Relaxed surfaces of Zr (P6/mmm)

Miller indices refer to the conventional cell with roughly a = 5.0 Å, c = 3.1 Å. A slab's termination, or an adsorbate's site, needn't be the most stable one. Unless it was free, the lattice is the bulk crystal's, which may come from another functional.

A (10-11) slab (Zr12), relaxed in r2SCAN:
12
Lattice="5.039 0 0 2.5195 5.3862 0 0 0 23.5263" pbc="T T F"
Zr 5.039 5.165 7.575
Zr 5.039 1.931 8.033
Zr 2.519 4.009 8.346
Zr 2.519 1.609 10.082
Zr 5.039 3.707 10.463
Zr 5.039 0.433 10.909
Zr 2.519 3.433 12.618
Zr 2.519 0.159 13.063
Zr 5.039 2.258 13.444
Zr 2.519 5.244 15.181
Zr 2.519 1.935 15.493
Zr 5.039 4.087 15.951

A (10-11) slab with F added as an adsorbate (FZr36), relaxed in r2SCAN with the first 18 atoms held:
37
Lattice="7.5585 5.3862 0 -7.5585 5.3862 0 0 0 23.5263" pbc="T T F"
Zr -5.039 5.165 6.325
Zr 0 5.165 6.325
Zr 5.039 5.165 6.325
Zr 0 1.931 6.783
Zr -2.519 7.318 6.783
Zr 2.519 7.318 6.783
Zr -2.519 4.009 7.096
Zr 2.519 4.009 7.096
Zr 0 9.395 7.096
Zr -5.039 6.995 8.832
Zr 0 6.995 8.832
Zr 5.039 6.995 8.832
Zr -5.039 3.707 9.213
Zr 0 3.707 9.213
Zr 5.039 3.707 9.213
Zr 0 0.433 9.659
Zr -2.519 5.819 9.659
Zr 2.519 5.819 9.659
Zr -2.518 3.442 11.376
Zr 2.524 3.453 11.372
Zr 0.013 8.822 11.354
Zr 5.025 5.542 11.838
Zr -5.033 5.558 11.802
Zr -0.005 5.55 11.801
Zr -0.003 2.269 12.189
Zr -2.503 7.645 12.189
Zr 2.539 7.643 12.227
Zr -2.506 5.267 13.936
Zr 0.012 10.642 13.874
Zr 2.496 5.268 13.992
Zr 2.547 1.95 14.232
Zr 0.033 7.312 14.215
Zr -2.525 1.936 14.311
Zr 5.021 4.034 14.731
Zr -5.024 4.132 14.689
Zr -0.001 4.079 14.697
F 4.061 5.814 15.628

A (10-11) slab with F added as an adsorbate (FZr36), relaxed in r2SCAN with the first 18 atoms held:
37
Lattice="7.5585 5.3862 0 -7.5585 5.3862 0 0 0 23.5263" pbc="T T F"
Zr -5.039 5.165 6.325
Zr 0 5.165 6.325
Zr 5.039 5.165 6.325
Zr 0 1.931 6.783
Zr -2.519 7.318 6.783
Zr 2.519 7.318 6.783
Zr -2.519 4.009 7.096
Zr 2.519 4.009 7.096
Zr 0 9.395 7.096
Zr -5.039 6.995 8.832
Zr 0 6.995 8.832
Zr 5.039 6.995 8.832
Zr -5.039 3.707 9.213
Zr 0 3.707 9.213
Zr 5.039 3.707 9.213
Zr 0 0.433 9.659
Zr -2.519 5.819 9.659
Zr 2.519 5.819 9.659
Zr -2.518 3.438 11.344
Zr -0.002 8.824 11.344
Zr 2.519 3.423 11.388
Zr 0.012 5.558 11.795
Zr 5.027 5.558 11.795
Zr -5.039 5.55 11.855
Zr -0.007 2.258 12.213
Zr -2.512 7.645 12.213
Zr 2.519 7.668 12.207
Zr -2.434 5.186 13.868
Zr 2.519 5.283 13.93
Zr -0.086 10.572 13.868
Zr -2.517 1.945 14.24
Zr -0.003 7.331 14.24
Zr 2.519 1.989 14.318
Zr 0.039 4.103 14.681
Zr 5 4.103 14.681
Zr -5.039 4.115 14.754
F -5.039 5.905 15.907

A (10-11) slab with F added as an adsorbate (FZr36), relaxed in r2SCAN with the first 18 atoms held:
37
Lattice="7.5585 5.3862 0 -7.5585 5.3862 0 0 0 23.5263" pbc="T T F"
Zr -5.039 5.165 6.325
Zr 0 5.165 6.325
Zr 5.039 5.165 6.325
Zr 0 1.931 6.783
Zr -2.519 7.318 6.783
Zr 2.519 7.318 6.783
Zr -2.519 4.009 7.096
Zr 2.519 4.009 7.096
Zr 0 9.395 7.096
Zr -5.039 6.995 8.832
Zr 0 6.995 8.832
Zr 5.039 6.995 8.832
Zr -5.039 3.707 9.213
Zr 0 3.707 9.213
Zr 5.039 3.707 9.213
Zr 0 0.433 9.659
Zr -2.519 5.819 9.659
Zr 2.519 5.819 9.659
Zr -2.53 3.439 11.35
Zr 2.531 3.439 11.35
Zr 0 8.835 11.367
Zr 0 5.533 11.845
Zr -5.047 5.565 11.798
Zr 5.047 5.565 11.798
Zr 0 2.287 12.244
Zr -2.497 7.637 12.209
Zr 2.497 7.637 12.209
Zr -2.565 5.24 13.871
Zr 2.565 5.24 13.871
Zr 0 10.67 13.94
Zr -2.553 1.956 14.221
Zr 2.553 1.956 14.221
Zr 0 7.334 14.252
Zr -5.068 4.116 14.685
Zr 5.068 4.116 14.685
Zr 0 3.995 15.019
F 0 3.955 16.938

A (20-21) slab (Zr15), relaxed in r2SCAN:
15
Lattice="5.039 0 0 2.5195 7.6755 0 0 0 22.7782" pbc="T T F"
Zr 2.519 7.669 7.634
Zr 2.519 2.849 8.032
Zr 5.039 5.221 7.993
Zr 5.039 2.353 9.417
Zr 2.519 0.14 9.558
Zr 2.519 5.63 9.777
Zr 5.039 4.9 11.144
Zr 2.519 2.713 11.389
Zr 5.039 0.527 11.634
Zr 5.039 7.472 13.001
Zr 2.519 5.287 13.22
Zr 5.039 3.073 13.362
Zr 2.519 2.577 14.747
Zr 5.039 0.206 14.785
Zr 5.039 5.433 15.145

A (20-21) slab with F added as an adsorbate (FZr30), relaxed in r2SCAN with the first 16 atoms held:
31
Lattice="2.5195 7.6755 0 -10.078 0 0 0 0 22.7782" pbc="T T F"
Zr -7.558 7.669 6.384
Zr -2.519 7.669 6.384
Zr -5.039 5.221 6.743
Zr 0 5.221 6.743
Zr -7.558 2.849 6.782
Zr -2.519 2.849 6.782
Zr -5.039 2.353 8.167
Zr 0 2.353 8.167
Zr -7.558 0.14 8.308
Zr -2.519 0.14 8.308
Zr -7.558 5.63 8.527
Zr -2.519 5.63 8.527
Zr -5.039 4.9 9.894
Zr 0 4.9 9.894
Zr -7.558 2.713 10.139
Zr -2.519 2.713 10.139
Zr -5.037 0.548 10.383
Zr 0.004 0.537 10.397
Zr -5.052 7.455 11.734
Zr 0.019 7.479 11.73
Zr -7.558 5.272 11.945
Zr -2.549 5.284 11.974
Zr -0.023 3.051 12.126
Zr -5.052 3.124 12.174
Zr -7.582 2.502 13.417
Zr -5.028 0.218 13.491
Zr -2.536 2.562 13.482
Zr -10.014 0.117 13.69
Zr -0.044 5.452 13.858
Zr -5.096 5.662 14.052
F -6.446 6.771 15.29

A (20-21) slab with F added as an adsorbate (FZr30), relaxed in r2SCAN with the first 16 atoms held:
31
Lattice="2.5195 7.6755 0 -10.078 0 0 0 0 22.7782" pbc="T T F"
Zr -7.558 7.669 6.384
Zr -2.519 7.669 6.384
Zr -5.039 5.221 6.743
Zr 0 5.221 6.743
Zr -7.558 2.849 6.782
Zr -2.519 2.849 6.782
Zr -5.039 2.353 8.167
Zr 0 2.353 8.167
Zr -7.558 0.14 8.308
Zr -2.519 0.14 8.308
Zr -7.558 5.63 8.527
Zr -2.519 5.63 8.527
Zr -5.039 4.9 9.894
Zr 0 4.9 9.894
Zr -7.558 2.713 10.139
Zr -2.519 2.713 10.139
Zr -5.066 0.521 10.383
Zr 0.027 0.53 10.393
Zr -0.001 7.461 11.712
Zr -5.036 7.423 11.814
Zr -7.535 5.277 11.999
Zr -2.543 5.272 11.996
Zr -5.038 3.084 12.143
Zr -0.001 3.095 12.113
Zr -5.015 0.204 13.536
Zr -0.023 0.21 13.542
Zr -7.549 2.542 13.478
Zr -2.529 2.545 13.49
Zr 0.002 5.467 13.886
Zr -5.039 5.453 14.157
F -5.043 5.405 16.088

A (11-22) slab (Zr21), relaxed in r2SCAN:
21
Lattice="5.9463 0 0 0 8.7278 0 0 0 23.0261" pbc="T T F"
Zr 1.326 1.399 7.581
Zr 1.326 7.329 7.581
Zr 4.355 0 7.692
Zr 5.125 2.858 8.848
Zr 5.125 5.869 8.848
Zr 2.139 4.364 8.887
Zr 5.936 0 10.164
Zr 2.982 1.469 10.192
Zr 2.982 7.259 10.192
Zr 0.838 2.933 11.513
Zr 3.811 4.364 11.513
Zr 0.838 5.795 11.513
Zr 4.641 1.469 12.834
Zr 4.641 7.259 12.834
Zr 1.687 0 12.862
Zr 5.483 4.364 14.139
Zr 2.497 2.858 14.178
Zr 2.497 5.869 14.178
Zr 3.268 0 15.334
Zr 0.35 1.399 15.445
Zr 0.35 7.329 15.445

A (11-22) slab with F added as an adsorbate (FZr42), relaxed in r2SCAN with the first 24 atoms held:
43
Lattice="5.9463 8.7278 0 -5.9463 8.7278 0 0 0 23.0261" pbc="T T F"
Zr -4.62 7.329 6.331
Zr 1.326 7.329 6.331
Zr -4.62 10.127 6.331
Zr 1.326 10.127 6.331
Zr -1.591 8.728 6.442
Zr 4.355 8.728 6.442
Zr -0.821 2.858 7.598
Zr 2.139 4.364 7.637
Zr -0.821 5.869 7.598
Zr -0.821 11.586 7.598
Zr 2.139 13.092 7.637
Zr -0.821 14.597 7.598
Zr -2.965 7.259 8.942
Zr 2.982 7.259 8.942
Zr -0.01 8.728 8.914
Zr 5.936 8.728 8.914
Zr -2.965 10.197 8.942
Zr 2.982 10.197 8.942
Zr 0.838 2.933 10.263
Zr -2.135 4.364 10.263
Zr 0.838 5.795 10.263
Zr 0.838 11.66 10.263
Zr -2.135 13.092 10.263
Zr 0.838 14.523 10.263
Zr -1.311 7.264 11.579
Zr 4.649 7.254 11.579
Zr -4.264 8.728 11.641
Zr 1.696 8.728 11.615
Zr -1.311 10.191 11.579
Zr 4.649 10.201 11.579
Zr -0.471 4.398 12.886
Zr -3.453 5.879 12.904
Zr 2.527 5.871 12.928
Zr -3.453 11.576 12.904
Zr 2.527 11.584 12.928
Zr -0.471 13.058 12.886
Zr -2.655 8.728 14.142
Zr 3.302 8.728 14.072
Zr 0.314 1.373 14.217
Zr 0.345 7.336 14.19
Zr 0.345 10.121 14.191
Zr 0.314 16.083 14.217
F -4.411 8.728 15.546

A (11-22) slab with F added as an adsorbate (FZr42), relaxed in r2SCAN with the first 24 atoms held:
43
Lattice="5.9463 8.7278 0 -5.9463 8.7278 0 0 0 23.0261" pbc="T T F"
Zr -4.62 7.329 6.331
Zr 1.326 7.329 6.331
Zr -4.62 10.127 6.331
Zr 1.326 10.127 6.331
Zr -1.591 8.728 6.442
Zr 4.355 8.728 6.442
Zr -0.821 2.858 7.598
Zr 2.139 4.364 7.637
Zr -0.821 5.869 7.598
Zr -0.821 11.586 7.598
Zr 2.139 13.092 7.637
Zr -0.821 14.597 7.598
Zr -2.965 7.259 8.942
Zr 2.982 7.259 8.942
Zr -0.01 8.728 8.914
Zr 5.936 8.728 8.914
Zr -2.965 10.197 8.942
Zr 2.982 10.197 8.942
Zr 0.838 2.933 10.263
Zr -2.135 4.364 10.263
Zr 0.838 5.795 10.263
Zr 0.838 11.66 10.263
Zr -2.135 13.092 10.263
Zr 0.838 14.523 10.263
Zr -1.324 7.254 11.594
Zr 4.643 7.257 11.58
Zr -4.282 8.728 11.601
Zr 1.68 8.728 11.608
Zr -1.324 10.201 11.594
Zr 4.642 10.199 11.579
Zr -0.44 4.345 12.885
Zr -3.457 5.877 12.943
Zr 2.553 5.864 12.907
Zr -3.457 11.578 12.943
Zr 2.553 11.592 12.906
Zr -0.44 13.111 12.885
Zr 0.349 7.263 14.142
Zr -2.748 8.728 14.112
Zr 3.253 8.728 14.077
Zr 0.35 10.192 14.142
Zr 0.331 1.398 14.211
Zr 0.331 16.057 14.211
F -0.903 8.728 15.359
